Relaxed crystal structures

Sr12Al14O33 (I-4), relaxed in r2SCAN+rVV10:
{"group": "I-4", "cell": {"a": 12.311, "c": 12.233}, "sites": [["Sr", "4e", 0, 0, 0.3138], ["Sr", "4f", 0, 0.5, 0.5205], ["Sr", "8g", 0.1049, 0.2423, 0.1165], ["Sr", "8g", 0.1395, 0.7609, 0.6212], ["Al", "2a", 0, 0, 0], ["Al", "2c", 0, 0.5, 0.25], ["Al", "8g", 0.0123, 0.7655, 0.8548], ["Al", "8g", 0.0191, 0.7296, 0.3884], ["Al", "8g", 0.127, 0.2516, 0.6234], ["O", "2b", 0, 0, 0.5], ["O", "8g", 0.0365, 0.2038, 0.7226], ["O", "8g", 0.0421, 0.298, 0.5174], ["O", "8g", 0.0406, 0.8897, 0.9195], ["O", "8g", 0.0525, 0.5975, 0.3401], ["O", "8g", 0.071, 0.3188, 0.9306], ["O", "8g", 0.0623, 0.1956, 0.3023], ["O", "8g", 0.1437, 0.7112, 0.8279], ["O", "8g", 0.1514, 0.7801, 0.4173]]}

SrO3 (Aea2), relaxed in r2SCAN+rVV10:
{"group": "Aea2", "cell": {"a": 5.775, "b": 6.56, "c": 5.905}, "sites": [["Sr", "4a", 0, 0, 0], ["O", "4a", 0, 0, 0.4708], ["O", "8b", 0.1174, 0.1452, 0.616]]}

Sr2Al2O5 (Ima2), relaxed in r2SCAN+rVV10:
{"group": "Ima2", "cell": {"a": 14.812, "b": 5.532, "c": 5.411}, "sites": [["Sr", "8c", 0.1118, 0.0114, 0], ["Al", "4a", 0, 0, 0.4961], ["Al", "4b", 0.25, 0.5707, 0.0223], ["O", "4b", 0.25, 0.6754, 0.3277], ["O", "8c", 0.0074, 0.7477, 0.2473], ["O", "8c", 0.1411, 0.0498, 0.4854]]}

Sr2Al6O11 (Pnnm), relaxed in r2SCAN+rVV10:
{"group": "Pnnm", "cell": {"a": 4.872, "b": 21.838, "c": 8.387}, "sites": [["Sr", "4g", 0.0375, 0.1545, 0], ["Sr", "4g", 0.3829, 0.639, 0], ["Al", "2a", 0, 0, 0], ["Al", "2c", 0, 0.5, 0], ["Al", "4e", 0, 0, 0.333], ["Al", "8h", 0.0085, 0.4255, 0.3211], ["Al", "8h", 0.1195, 0.2858, 0.2056], ["O", "4g", 0.0609, 0.2962, 0], ["O", "4g", 0.3292, 0.4548, 0], ["O", "4g", 0.3266, 0.0554, 0], ["O", "8h", 0.0039, 0.6541, 0.3201], ["O", "8h", 0.0232, 0.7848, 0.2637], ["O", "8h", 0.1494, 0.9509, 0.1631], ["O", "8h", 0.1773, 0.5483, 0.1582]]}
